Relaxed surfaces of La2MgRh4Ge3 (P-4m2)

Miller indices refer to the conventional cell with roughly a = 4.2 Å, c = 10.7 Å. A slab's termination, or an adsorbate's site, needn't be the most stable one. Unless it was free, the lattice is the bulk crystal's, which may come from another functional.

A (112) slab (12 Ge, 8 La, 4 Mg and 16 Rh atoms), relaxed in r2SCAN with the first 20 atoms held:
40
Lattice="5.9491 0 0 0 12.1965 0 0 0 24.7451" pbc="T T F"
Ge 4.462 3.618 10.417
Rh 4.462 9.889 10.513
Rh 0 1.746 11.074
Rh 2.975 1.746 11.074
La 1.487 4.775 11.063
Ge 0 7.844 11.074
Mg 2.975 7.844 11.074
La 1.487 10.912 11.085
Rh 4.462 5.799 11.635
Ge 4.462 12.07 11.732
Ge 1.487 2.167 13.013
Rh 1.487 8.438 13.11
Rh 0 0.295 13.671
Rh 2.975 0.295 13.671
La 4.462 3.324 13.66
Mg 0 6.393 13.671
Ge 2.975 6.393 13.671
La 4.462 9.462 13.682
Rh 1.487 4.348 14.232
Ge 1.487 10.619 14.328
Ge 1.531 5.188 7.857
Mg 0.062 9.481 8.267
La 4.434 0.656 8.432
La 4.53 6.23 8.51
Ge 3.096 9.156 8.489
Rh 1.977 11.319 8.478
Rh 0.071 3.378 8.602
Rh 2.905 3.37 8.626
Rh 1.434 7.353 9.008
Ge 1.473 1.457 9.106
Ge 4.448 0.583 15.639
Rh 4.408 6.883 15.737
Rh 3.046 10.858 16.143
Rh 5.88 10.867 16.119
La 1.556 8.007 16.235
La 1.46 1.384 16.313
Rh 4.952 2.918 16.267
Ge 0.121 5.081 16.256
Mg 3.036 4.756 16.478
Ge 4.505 9.048 16.888

A (112) slab (12 Ge, 8 La, 4 Mg and 16 Rh atoms), relaxed in r2SCAN with the first 20 atoms held:
40
Lattice="5.9491 0 0 0 12.1965 0 0 0 24.7451" pbc="T T F"
Ge 1.531 5.188 6.607
Mg 0.062 9.481 7.017
La 4.434 0.656 7.182
Ge 3.096 9.156 7.239
Rh 1.977 11.319 7.228
La 4.53 6.23 7.26
Rh 0.071 3.378 7.352
Rh 2.905 3.37 7.376
Rh 1.434 7.353 7.758
Ge 1.473 1.457 7.856
Ge 4.462 3.618 9.167
Rh 4.462 9.889 9.263
Rh 0 1.746 9.824
Rh 2.975 1.746 9.824
La 1.487 4.775 9.813
Ge 0 7.844 9.824
Mg 2.975 7.844 9.824
La 1.487 10.912 9.835
Rh 4.462 5.799 10.385
Ge 4.462 12.07 10.482
Ge 1.462 2.177 11.817
Rh 1.495 8.312 11.888
Rh 0.016 0.265 12.377
Rh 2.967 0.294 12.385
La 4.392 3.271 12.398
La 4.475 9.406 12.407
Ge 2.944 6.259 12.489
Mg 5.94 6.295 12.474
Ge 1.512 10.535 12.991
Rh 1.478 4.244 13.279
Ge 4.481 0.534 14.341
Rh 4.38 6.843 14.537
Rh 3.061 10.815 14.825
Rh 5.916 10.81 14.803
Rh 5.115 2.853 14.947
La 1.572 7.96 15.004
La 1.499 1.274 15.089
Ge 0.085 5.099 15.132
Mg 3.15 4.642 15.339
Ge 4.519 9.039 15.624

A (112) slab with H added as an adsorbate (24 Ge, 1 H, 16 La, 8 Mg and 32 Rh atoms), relaxed in r2SCAN with the first 40 atoms held:
81
Lattice="11.8983 0 0 0 12.1965 0 0 0 24.7451" pbc="T T F"
Ge 1.531 5.188 6.607
Ge 7.48 5.188 6.607
Mg 0.062 9.481 7.017
Mg 6.011 9.481 7.017
La 4.434 0.656 7.182
La 10.383 0.656 7.182
Ge 3.096 9.156 7.239
Ge 9.045 9.156 7.239
Rh 1.977 11.319 7.228
Rh 7.926 11.319 7.228
La 4.53 6.23 7.26
La 10.479 6.23 7.26
Rh 0.071 3.378 7.352
Rh 2.905 3.37 7.376
Rh 6.02 3.378 7.352
Rh 8.854 3.37 7.376
Rh 1.434 7.353 7.758
Rh 7.383 7.353 7.758
Ge 1.473 1.457 7.856
Ge 7.422 1.457 7.856
Ge 4.462 3.618 9.167
Ge 10.411 3.618 9.167
Rh 4.462 9.889 9.263
Rh 10.411 9.889 9.263
Rh 0 1.746 9.824
Rh 2.975 1.746 9.824
Rh 5.949 1.746 9.824
Rh 8.924 1.746 9.824
La 1.487 4.775 9.813
La 7.436 4.775 9.813
Ge 0 7.844 9.824
Mg 2.975 7.844 9.824
Ge 5.949 7.844 9.824
Mg 8.924 7.844 9.824
La 1.487 10.912 9.835
La 7.436 10.912 9.835
Rh 4.462 5.799 10.385
Rh 10.411 5.799 10.385
Ge 4.462 12.07 10.482
Ge 10.411 12.07 10.482
Ge 7.395 2.226 11.825
Ge 1.44 2.172 11.866
Rh 1.486 8.338 11.859
Rh 7.413 8.3 11.891
La 10.297 3.288 12.275
Rh 2.962 0.272 12.391
Rh 5.98 0.254 12.384
Rh 8.891 0.29 12.397
Rh 11.884 0.307 12.44
La 4.461 9.376 12.373
La 10.433 9.416 12.373
La 4.382 3.213 12.523
Mg 5.959 6.229 12.47
Mg 0.012 6.293 12.468
Ge 2.982 6.313 12.455
Ge 8.945 6.32 12.462
Ge 1.475 10.543 12.982
Ge 7.463 10.526 12.99
Rh 1.603 4.308 13.122
Rh 7.609 4.303 13.397
Ge 4.485 0.395 14.331
Ge 10.38 0.493 14.385
Rh 11.598 2.648 14.545
Rh 4.414 6.687 14.535
Rh 10.34 6.713 14.525
Rh 3.087 10.673 14.794
Rh 11.793 10.716 14.783
Rh 5.962 10.708 14.887
Rh 8.954 10.757 14.904
La 7.341 1.488 14.965
La 7.525 7.829 14.978
La 1.549 7.886 15.001
Ge 5.881 4.792 15.053
Ge 0.238 5.01 15.116
La 1.563 0.985 15.326
Rh 4.736 2.654 15.251
Mg 9.49 4.357 15.35
Mg 2.967 4.629 15.445
Ge 4.531 8.88 15.574
Ge 10.43 8.908 15.569
H 7.457 10.436 15.814

A (112) slab with H added as an adsorbate (24 Ge, 1 H, 16 La, 8 Mg and 32 Rh atoms), relaxed in r2SCAN with the first 40 atoms held:
81
Lattice="11.8983 0 0 0 12.1965 0 0 0 24.7451" pbc="T T F"
Ge 1.531 5.188 6.607
Ge 7.48 5.188 6.607
Mg 0.062 9.481 7.017
Mg 6.011 9.481 7.017
La 4.434 0.656 7.182
La 10.383 0.656 7.182
Ge 3.096 9.156 7.239
Ge 9.045 9.156 7.239
Rh 1.977 11.319 7.228
Rh 7.926 11.319 7.228
La 4.53 6.23 7.26
La 10.479 6.23 7.26
Rh 0.071 3.378 7.352
Rh 2.905 3.37 7.376
Rh 6.02 3.378 7.352
Rh 8.854 3.37 7.376
Rh 1.434 7.353 7.758
Rh 7.383 7.353 7.758
Ge 1.473 1.457 7.856
Ge 7.422 1.457 7.856
Ge 4.462 3.618 9.167
Ge 10.411 3.618 9.167
Rh 4.462 9.889 9.263
Rh 10.411 9.889 9.263
Rh 0 1.746 9.824
Rh 2.975 1.746 9.824
Rh 5.949 1.746 9.824
Rh 8.924 1.746 9.824
La 1.487 4.775 9.813
La 7.436 4.775 9.813
Ge 0 7.844 9.824
Mg 2.975 7.844 9.824
Ge 5.949 7.844 9.824
Mg 8.924 7.844 9.824
La 1.487 10.912 9.835
La 7.436 10.912 9.835
Rh 4.462 5.799 10.385
Rh 10.411 5.799 10.385
Ge 4.462 12.07 10.482
Ge 10.411 12.07 10.482
Ge 7.391 2.175 11.839
Ge 1.435 2.185 11.867
Rh 7.438 8.252 11.895
Rh 1.479 8.356 11.863
La 10.279 3.273 12.265
Rh 5.989 0.224 12.356
Rh 0.007 0.305 12.427
Rh 2.971 0.293 12.389
Rh 8.915 0.285 12.4
La 4.36 3.246 12.43
Ge 2.965 6.336 12.437
La 4.496 9.385 12.383
La 10.422 9.409 12.403
Mg 5.969 6.221 12.495
Ge 8.904 6.219 12.529
Mg 11.88 6.309 12.468
Ge 7.49 10.486 12.993
Ge 1.499 10.555 12.986
Rh 1.572 4.337 13.096
Rh 7.403 4.131 13.491
Ge 4.521 0.481 14.29
Ge 10.449 0.511 14.372
Rh 11.639 2.675 14.527
Rh 4.34 6.811 14.512
Rh 10.378 6.749 14.562
Rh 11.855 10.743 14.813
Rh 3.087 10.773 14.809
Rh 5.942 10.769 14.799
Rh 9.026 10.789 14.837
La 1.544 7.928 15.01
La 7.554 7.881 14.999
La 7.444 1.221 15.074
Rh 4.905 2.822 15.11
Ge 0.24 5.031 15.126
Ge 5.872 5.032 15.119
La 1.594 1.032 15.348
Mg 9.43 4.381 15.263
Mg 2.985 4.648 15.389
Ge 4.546 8.989 15.61
Ge 10.447 8.959 15.607
H 3.54 2.74 16.075

A (112) slab with S added as an adsorbate (24 Ge, 16 La, 8 Mg, 32 Rh and 1 S atoms), relaxed in r2SCAN with the first 40 atoms held:
81
Lattice="11.8983 0 0 0 12.1965 0 0 0 24.7451" pbc="T T F"
Ge 1.531 5.188 6.607
Ge 7.48 5.188 6.607
Mg 0.062 9.481 7.017
Mg 6.011 9.481 7.017
La 4.434 0.656 7.182
La 10.383 0.656 7.182
Ge 3.096 9.156 7.239
Ge 9.045 9.156 7.239
Rh 1.977 11.319 7.228
Rh 7.926 11.319 7.228
La 4.53 6.23 7.26
La 10.479 6.23 7.26
Rh 0.071 3.378 7.352
Rh 2.905 3.37 7.376
Rh 6.02 3.378 7.352
Rh 8.854 3.37 7.376
Rh 1.434 7.353 7.758
Rh 7.383 7.353 7.758
Ge 1.473 1.457 7.856
Ge 7.422 1.457 7.856
Ge 4.462 3.618 9.167
Ge 10.411 3.618 9.167
Rh 4.462 9.889 9.263
Rh 10.411 9.889 9.263
Rh 0 1.746 9.824
Rh 2.975 1.746 9.824
Rh 5.949 1.746 9.824
Rh 8.924 1.746 9.824
La 1.487 4.775 9.813
La 7.436 4.775 9.813
Ge 0 7.844 9.824
Mg 2.975 7.844 9.824
Ge 5.949 7.844 9.824
Mg 8.924 7.844 9.824
La 1.487 10.912 9.835
La 7.436 10.912 9.835
Rh 4.462 5.799 10.385
Rh 10.411 5.799 10.385
Ge 4.462 12.07 10.482
Ge 10.411 12.07 10.482
Ge 7.387 2.16 11.841
Ge 1.419 2.212 11.901
Rh 7.438 8.232 11.883
Rh 1.47 8.324 11.857
Rh 6 0.199 12.349
La 10.273 3.253 12.268
Rh 0.018 0.288 12.416
Rh 2.956 0.291 12.383
Rh 8.91 0.272 12.402
Ge 2.976 6.334 12.405
La 4.492 9.386 12.365
La 10.432 9.399 12.399
La 4.35 3.221 12.466
Mg 5.95 6.211 12.503
Ge 8.887 6.201 12.514
Mg 11.877 6.272 12.467
Ge 1.495 10.536 12.969
Ge 7.495 10.459 12.985
Rh 1.653 4.357 13.171
Rh 7.42 4.134 13.444
Ge 4.514 0.412 14.26
Ge 10.467 0.48 14.359
Rh 11.674 2.628 14.46
Rh 4.275 6.672 14.526
Rh 10.349 6.707 14.551
Rh 3.078 10.702 14.787
Rh 5.924 10.691 14.775
Rh 11.863 10.707 14.808
Rh 9.031 10.768 14.827
La 7.541 7.847 15.004
La 1.544 7.899 14.984
Ge 0.175 4.983 15.079
Ge 5.876 4.95 15.093
La 7.42 1.121 15.171
Rh 5.096 2.675 15.204
Mg 9.396 4.329 15.256
La 1.651 1.028 15.515
Mg 2.947 4.581 15.628
Ge 4.53 8.883 15.558
Ge 10.444 8.935 15.595
S 3.471 2.632 16.919

A (112) slab with S added as an adsorbate (24 Ge, 16 La, 8 Mg, 32 Rh and 1 S atoms), relaxed in r2SCAN with the first 40 atoms held:
81
Lattice="11.8983 0 0 0 12.1965 0 0 0 24.7451" pbc="T T F"
Ge 1.531 5.188 6.607
Ge 7.48 5.188 6.607
Mg 0.062 9.481 7.017
Mg 6.011 9.481 7.017
La 4.434 0.656 7.182
La 10.383 0.656 7.182
Ge 3.096 9.156 7.239
Ge 9.045 9.156 7.239
Rh 1.977 11.319 7.228
Rh 7.926 11.319 7.228
La 4.53 6.23 7.26
La 10.479 6.23 7.26
Rh 0.071 3.378 7.352
Rh 2.905 3.37 7.376
Rh 6.02 3.378 7.352
Rh 8.854 3.37 7.376
Rh 1.434 7.353 7.758
Rh 7.383 7.353 7.758
Ge 1.473 1.457 7.856
Ge 7.422 1.457 7.856
Ge 4.462 3.618 9.167
Ge 10.411 3.618 9.167
Rh 4.462 9.889 9.263
Rh 10.411 9.889 9.263
Rh 0 1.746 9.824
Rh 2.975 1.746 9.824
Rh 5.949 1.746 9.824
Rh 8.924 1.746 9.824
La 1.487 4.775 9.813
La 7.436 4.775 9.813
Ge 0 7.844 9.824
Mg 2.975 7.844 9.824
Ge 5.949 7.844 9.824
Mg 8.924 7.844 9.824
La 1.487 10.912 9.835
La 7.436 10.912 9.835
Rh 4.462 5.799 10.385
Rh 10.411 5.799 10.385
Ge 4.462 12.07 10.482
Ge 10.411 12.07 10.482
Ge 1.446 2.2 11.826
Ge 7.383 2.163 11.91
Rh 1.477 8.279 11.887
Rh 7.434 8.315 11.862
La 4.342 3.262 12.264
La 4.447 9.388 12.341
La 10.45 9.36 12.328
Rh 8.895 0.228 12.386
Rh 0.014 0.257 12.384
Rh 2.957 0.299 12.399
Rh 5.95 0.268 12.44
La 10.328 3.216 12.489
Mg 0.017 6.218 12.48
Ge 3.001 6.264 12.491
Mg 5.953 6.291 12.503
Ge 8.918 6.334 12.454
Ge 7.405 10.511 12.948
Ge 1.522 10.511 12.991
Rh 7.582 4.329 13.108
Rh 1.623 4.241 13.418
Ge 10.356 0.449 14.326
Ge 4.501 0.523 14.376
Rh 5.782 2.614 14.501
Rh 10.3 6.739 14.519
Rh 4.415 6.724 14.557
Rh 3.085 10.806 14.799
Rh 11.829 10.754 14.752
Rh 8.916 10.74 14.865
Rh 5.977 10.781 14.907
La 1.383 1.354 14.985
Ge 11.815 4.889 15.046
La 1.608 7.815 14.958
Ge 6.224 4.985 15.131
Rh 10.759 2.716 15.181
La 7.474 7.899 15.178
Mg 3.576 4.321 15.303
Mg 8.945 4.631 15.452
Ge 4.443 8.947 15.499
Ge 10.53 8.922 15.512
La 7.561 1.148 15.64
S 7.462 10.497 16.695

A (112) slab (24 Ge, 16 La, 8 Mg and 32 Rh atoms), relaxed in r2SCAN with the first 40 atoms held:
80
Lattice="11.8983 0 0 0 12.1965 0 0 0 24.7451" pbc="T T F"
Ge 1.531 5.188 6.607
Ge 7.48 5.188 6.607
Mg 0.062 9.481 7.017
Mg 6.011 9.481 7.017
La 4.434 0.656 7.182
La 10.383 0.656 7.182
Ge 3.096 9.156 7.239
Ge 9.045 9.156 7.239
Rh 1.977 11.319 7.228
Rh 7.926 11.319 7.228
La 4.53 6.23 7.26
La 10.479 6.23 7.26
Rh 0.071 3.378 7.352
Rh 2.905 3.37 7.376
Rh 6.02 3.378 7.352
Rh 8.854 3.37 7.376
Rh 1.434 7.353 7.758
Rh 7.383 7.353 7.758
Ge 1.473 1.457 7.856
Ge 7.422 1.457 7.856
Ge 4.462 3.618 9.167
Ge 10.411 3.618 9.167
Rh 4.462 9.889 9.263
Rh 10.411 9.889 9.263
Rh 0 1.746 9.824
Rh 2.975 1.746 9.824
Rh 5.949 1.746 9.824
Rh 8.924 1.746 9.824
La 1.487 4.775 9.813
La 7.436 4.775 9.813
Ge 0 7.844 9.824
Mg 2.975 7.844 9.824
Ge 5.949 7.844 9.824
Mg 8.924 7.844 9.824
La 1.487 10.912 9.835
La 7.436 10.912 9.835
Rh 4.462 5.799 10.385
Rh 10.411 5.799 10.385
Ge 4.462 12.07 10.482
Ge 10.411 12.07 10.482
Ge 7.394 2.203 11.825
Ge 1.439 2.178 11.875
Rh 1.479 8.336 11.858
Rh 7.429 8.272 11.881
La 10.291 3.269 12.265
Rh 5.978 0.247 12.376
Rh 2.956 0.267 12.385
Rh 8.9 0.291 12.396
Rh 11.896 0.3 12.433
Ge 2.976 6.328 12.44
La 4.483 9.391 12.391
La 10.419 9.418 12.4
La 4.384 3.216 12.501
Mg 5.957 6.23 12.479
Ge 8.94 6.281 12.483
Mg 11.896 6.292 12.472
Ge 1.477 10.535 12.982
Ge 7.472 10.494 12.998
Rh 1.609 4.327 13.116
Rh 7.565 4.257 13.396
Ge 4.469 0.406 14.32
Ge 10.417 0.501 14.377
Rh 11.635 2.651 14.518
Rh 4.376 6.705 14.527
Rh 10.356 6.73 14.546
Rh 3.059 10.689 14.813
Rh 5.919 10.712 14.801
Rh 11.838 10.737 14.815
Rh 8.999 10.78 14.836
La 7.359 1.341 14.995
La 7.543 7.832 14.978
La 1.546 7.894 15.012
Ge 5.878 4.849 15.063
Ge 0.236 5.009 15.117
Rh 4.796 2.684 15.174
Mg 9.48 4.344 15.306
La 1.574 0.985 15.357
Mg 2.973 4.599 15.445
Ge 4.547 8.899 15.59
Ge 10.429 8.943 15.585

A (103) slab (12 Ge, 8 La, 4 Mg and 16 Rh atoms), relaxed in r2SCAN with the first 20 atoms held:
40
Lattice="4.2067 0 0 0 16.5115 0 0 0 25.1342" pbc="T T F"
Rh 0 3.433 10.533
Ge 2.103 11.689 10.533
Rh 2.103 9.106 10.734
Ge 0 0.978 10.885
La 0 6.743 11.194
La 2.103 15.027 11.228
Ge 2.103 4.28 11.537
Rh 0 12.663 11.688
Rh 2.103 1.825 11.889
Mg 0 10.081 11.889
Rh 0 0.218 13.245
Ge 2.103 8.473 13.245
Rh 2.103 5.891 13.446
Ge 0 14.274 13.597
La 0 3.527 13.906
La 2.103 11.812 13.94
Ge 2.103 1.065 14.25
Rh 0 9.448 14.4
Mg 0 6.866 14.602
Rh 2.103 15.121 14.602
Ge 2.103 14.949 7.992
Ge 0 4.209 8.197
Rh 0 6.626 8.197
Rh 2.103 12.367 8.215
La 0 10.055 8.512
La 2.103 1.734 8.559
Ge 2.103 7.563 8.784
Rh 0 16.01 8.816
Mg 0 13.402 9.102
Rh 2.103 4.987 9.205
Rh 0 13.593 15.935
Rh 2.103 2.777 16.048
Ge 2.103 5.361 16.082
Ge 0 11.077 16.326
La 0 0.325 16.5
La 2.103 8.628 16.517
Ge 2.103 14.392 16.944
Rh 0 6.298 17.035
Rh 2.103 11.975 16.959
Mg 0 3.746 17.397

A (113) slab (15 Ge, 10 La, 5 Mg and 20 Rh atoms), relaxed in r2SCAN with the first 18 atoms held:
50
Lattice="5.9491 0 0 2.9746 13.8923 0 0 0 26.6235" pbc="T T F"
Rh 2.975 2.169 11.409
Rh 5.949 2.169 11.409
Ge 1.487 0.207 11.705
La 4.462 5.148 11.964
Rh 7.436 10.274 12.379
Ge 2.975 8.16 12.549
Mg 5.949 8.16 12.549
Rh 1.487 6.047 12.718
La 4.462 11.173 13.133
Ge 4.462 2.221 13.393
Rh 2.975 0.259 13.688
Rh 5.949 0.259 13.688
Ge 7.436 12.189 13.984
La 1.487 3.237 14.244
Rh 4.462 8.363 14.659
Mg 2.975 6.249 14.828
Ge 5.949 6.249 14.828
Rh 4.462 4.136 14.997
Mg 5.855 12.003 7.854
Ge 2.665 11.564 8.048
Rh 7.823 13.853 8.321
Rh 7.048 9.756 8.527
La 1.481 1.452 8.672
Ge 4.558 6.089 8.888
Rh 3.072 4.203 9.316
Rh 5.928 4.171 9.317
Ge 4.474 2.203 9.397
La 1.594 7.053 9.622
Rh 4.209 12.414 9.813
Mg 3.011 10.035 10.228
Rh 4.695 8.079 10.312
Ge 5.767 10.344 10.417
La 7.385 13.154 10.865
Ge 1.508 4.157 11.154
La 7.451 9.252 15.375
Ge 1.461 0.275 15.664
Rh 2.953 12.263 15.951
Rh 5.975 12.274 15.953
Ge 4.478 10.263 16.211
La 4.407 1.279 16.528
Rh 1.842 2.257 17.022
Rh 1.471 6.391 16.967
Ge 3.015 4.427 17.107
Mg 6.029 4.244 17.281
La 4.548 7.382 17.65
Rh 2.91 10.257 18.05
Ge 7.451 12.262 17.968
Rh 6.057 10.242 18.054
Ge 7.504 8.302 18.456
La 4.486 12.617 18.618

A (111) slab (24 Ge, 16 La, 8 Mg and 32 Rh atoms), relaxed in r2SCAN with the first 28 atoms held:
80
Lattice="5.9491 0 0 0 22.1098 0 0 0 27.0995" pbc="T T F"
Ge 4.462 1.861 11.764
Ge 1.487 12.916 11.764
Mg 0 8.654 12.117
Ge 2.975 8.654 12.117
Ge 0 19.709 12.117
Mg 2.975 19.709 12.117
Ge 1.487 4.392 12.471
Ge 4.462 15.447 12.471
La 4.462 5.668 12.828
La 1.487 16.723 12.828
Rh 1.487 6.798 13.143
Rh 4.462 17.853 13.143
Rh 0 2.726 13.55
Rh 2.975 2.726 13.55
Rh 0 13.781 13.55
Rh 2.975 13.781 13.55
Rh 4.462 9.709 13.956
Rh 1.487 20.764 13.956
La 1.487 10.839 14.272
La 4.462 21.894 14.272
Ge 1.487 1.06 14.629
Ge 4.462 12.115 14.629
Ge 0 7.853 14.982
Mg 2.975 7.853 14.982
Mg 0 18.908 14.982
Ge 2.975 18.908 14.982
Ge 4.462 3.591 15.336
Ge 1.487 14.646 15.336
Rh 0.004 4.356 8.076
Rh 2.959 4.43 8.092
La 4.494 1.909 8.417
Rh 4.84 11.537 8.38
La 1.373 12.583 8.642
Rh 2.116 0.333 8.906
Ge 1.523 2.714 8.937
Mg 3.116 9.53 8.927
Ge 4.412 13.84 8.948
Mg 0.152 20.624 8.969
Ge 5.947 9.485 9.258
Ge 3.109 20.25 9.26
Ge 4.486 5.352 9.695
Ge 1.537 16.302 9.702
La 1.539 6.466 9.846
La 4.562 17.516 10.018
Rh 4.445 7.726 10.235
Rh 1.435 18.662 10.203
Rh 5.943 3.561 10.742
Rh 0.022 14.619 10.668
Rh 2.96 14.613 10.696
Rh 3.008 3.575 10.754
Rh 1.6 10.483 10.926
Rh 4.459 21.555 10.882
La 1.433 0.591 11.446
La 4.445 11.621 11.36
La 1.47 4.886 15.74
La 4.408 15.916 15.653
Rh 4.575 6.024 16.173
Rh 1.485 17.062 16.218
Rh 0.034 12.932 16.346
Rh 2.997 1.889 16.431
Rh 5.934 1.894 16.403
Rh 2.968 12.946 16.357
Rh 1.471 8.781 16.865
Rh 4.41 19.955 16.896
La 1.587 21.101 17.081
La 4.514 10.042 17.253
Ge 4.512 0.205 17.397
Ge 1.512 11.155 17.405
Ge 2.973 7.022 17.842
Ge 0.134 18.367 17.839
Mg 3.126 17.993 18.13
Ge 1.437 2.668 18.151
Mg 0.142 6.977 18.172
Ge 4.497 13.794 18.163
Rh 5.091 16.174 18.194
La 4.348 3.925 18.458
Rh 1.865 4.971 18.719
La 1.519 14.598 18.683
Rh 5.934 12.077 19.008
Rh 2.979 12.151 19.023

A (104) slab (15 Ge, 10 La, 5 Mg and 20 Rh atoms), relaxed in r2SCAN with the first 17 atoms held:
50
Lattice="4.2067 0 0 0 19.9124 0 0 0 27.0391" pbc="T T F"
Mg 0 5.693 12.319
La 2.103 10.683 12.338
Ge 0 13.169 12.333
Rh 0 15.649 12.319
Rh 0 8.279 12.471
Rh 2.103 1.33 13.291
Ge 2.103 3.916 13.443
Rh 2.103 13.872 13.443
Ge 2.103 16.352 13.429
La 0 18.838 13.424
Mg 0 2.138 14.568
La 2.103 7.128 14.587
Ge 0 9.615 14.582
Rh 0 12.094 14.568
Rh 0 4.724 14.72
Rh 2.103 17.688 15.54
La 0 15.283 15.674
Ge 0 0.408 8.027
Rh 0 2.815 8.11
Ge 2.103 3.638 8.878
Rh 2.103 1.071 9.029
La 0 6.127 8.958
Rh 2.103 8.467 8.992
Ge 2.103 11.037 9.116
Mg 0 9.373 10.006
Rh 0 11.993 10.074
La 2.103 14.185 10.127
Ge 0 16.744 10.11
Rh 0 19.174 10.142
Rh 2.103 4.996 11.001
La 0 2.5 11.072
Ge 2.103 7.533 11.209
Rh 2.103 17.387 11.196
Ge 2.103 19.884 11.206
Rh 2.103 10.365 15.638
Ge 2.103 0.398 15.694
Ge 2.103 12.82 15.671
La 2.103 3.639 16.718
Mg 0 18.535 16.734
Rh 0 8.653 16.8
Ge 0 6.094 16.855
Rh 0 1.195 17.035
Rh 2.103 6.911 17.579
Rh 2.103 14.267 17.698
La 0 11.793 17.81
Ge 2.103 9.317 17.875
Ge 2.103 16.814 18.054
La 2.103 19.91 18.834
Rh 0 17.728 19.094
Mg 0 15.098 19.158
